Relaxed structures: ZnTe/Hg0.6875Cd0.3125S on ZnTe(001)

Each layer is strained to the substrate's lattice, and an alloy is one quasirandom cell.

Bulk Hg0.6875Cd0.3125S, strained in its (001) plane (5 Cd, 11 Hg and 16 S atoms), relaxed in r2SCAN+rVV10:
32
Lattice="8.6083 0 0 0 8.6083 0 0 0 11.1453" pbc="T T T"
Hg -0.001 4.308 0.681
Hg 4.306 4.309 0.681
Cd 4.303 8.606 0.691
Hg 8.606 8.605 0.684
S 2.161 0 2.075
S 6.443 0 2.078
S 2.152 4.304 2.08
S 6.457 4.304 2.085
Hg 2.155 2.149 3.483
Hg 6.452 2.149 3.486
Hg 2.155 6.458 3.48
Hg 6.452 6.459 3.483
S 0 2.152 4.882
S 4.303 2.161 4.894
S 4.304 6.443 4.891
S -0.001 6.456 4.877
Cd 4.306 4.302 6.278
Hg 8.604 4.306 6.286
Hg 4.308 8.605 6.281
Hg 8.605 8.607 6.281
S 6.457 0 7.69
S 2.168 4.319 7.667
S 6.437 4.305 7.678
S 2.152 8.594 7.677
Cd 6.454 2.157 9.05
Hg 2.161 2.155 9.056
Cd 2.156 6.452 9.061
Cd 6.451 6.452 9.056
S 4.323 2.137 10.448
S 8.597 2.153 10.43
S 4.305 6.475 10.435
S 8.607 6.456 10.419

A superlattice of the two layers (6 Cd, 18 Hg, 24 S, 24 Te and 24 Zn atoms), relaxed in r2SCAN:
96
Lattice="8.6083 0 0 0 8.6083 0 0 0 35.0043" pbc="T T T"
Zn 0 0.002 0.765
Zn 4.303 0.003 0.771
Zn 0 4.305 0.765
Zn 4.303 4.306 0.764
Te 2.15 0.001 2.271
Te 6.457 0.001 2.269
Te 2.151 4.304 2.269
Te 6.456 4.305 2.268
Zn 2.152 2.153 3.78
Zn 6.456 2.153 3.779
Zn 2.152 6.456 3.779
Zn 6.456 6.456 3.778
Te 0 2.152 5.301
Te 4.304 2.152 5.301
Te 0 6.457 5.301
Te 4.304 6.457 5.301
Zn -0.001 0 6.821
Zn 4.304 0 6.821
Zn -0.001 4.304 6.821
Zn 4.304 4.304 6.821
Te 2.152 0 8.341
Te 6.456 0 8.341
Te 2.152 4.304 8.34
Te 6.456 4.304 8.34
Zn 2.152 2.152 9.86
Zn 6.456 2.152 9.86
Zn 2.152 6.456 9.86
Zn 6.456 6.456 9.86
Te 0 2.153 11.378
Te 4.304 2.152 11.377
Te 0 6.455 11.378
Te 4.304 6.455 11.377
Zn 0 0 12.894
Zn 4.304 0 12.894
Zn 0 4.304 12.899
Zn 4.304 4.304 12.896
Te 2.152 -0.001 14.413
Te 6.457 -0.001 14.413
Te 2.153 4.304 14.417
Te 6.455 4.304 14.417
Zn 2.157 2.151 15.938
Zn 6.451 2.151 15.938
Zn 2.157 6.456 15.938
Zn 6.451 6.456 15.939
Te 4.304 2.123 17.442
Te 0 2.154 17.428
Te 0 6.453 17.429
Te 4.304 6.485 17.443
Hg -0.001 0 19.204
Hg 0 4.303 19.214
Hg 4.305 4.303 19.189
Cd 4.303 0 19.269
S 2.152 0 20.641
S 6.455 0 20.639
S 2.156 4.301 20.635
S 6.453 4.301 20.634
Hg 2.154 6.452 22.05
Hg 6.454 6.452 22.048
Hg 2.153 2.154 22.055
Hg 6.454 2.154 22.055
S 8.607 6.455 23.448
S 0 2.153 23.456
S 4.304 2.159 23.464
S 4.305 6.442 23.459
Cd 4.306 4.301 24.848
Hg 8.604 4.305 24.863
Hg 4.309 8.603 24.857
Hg 8.605 8.606 24.857
S 2.169 4.319 26.244
S 6.436 4.305 26.255
S 2.152 8.593 26.256
S 6.457 8.607 26.269
Hg 2.164 2.156 27.636
Cd 6.455 2.158 27.63
Cd 2.157 6.45 27.645
Cd 6.45 6.45 27.637
S 4.324 2.139 29.035
S 8.599 2.155 29.015
S 4.305 6.475 29.022
S 8.606 6.454 29.003
Hg -0.001 4.308 30.418
Hg 4.307 4.311 30.417
Cd 4.302 8.607 30.425
Hg 8.605 8.605 30.413
S 2.16 0.001 31.812
S 6.444 0 31.817
S 2.152 4.306 31.824
S 6.458 4.307 31.831
Hg 2.152 2.149 33.229
Hg 6.455 2.149 33.233
Hg 2.152 6.462 33.231
Hg 6.456 6.463 33.237
S 0.001 2.152 34.656
S 4.302 2.154 34.659
S 0.001 6.458 34.658
S 4.302 6.459 34.661
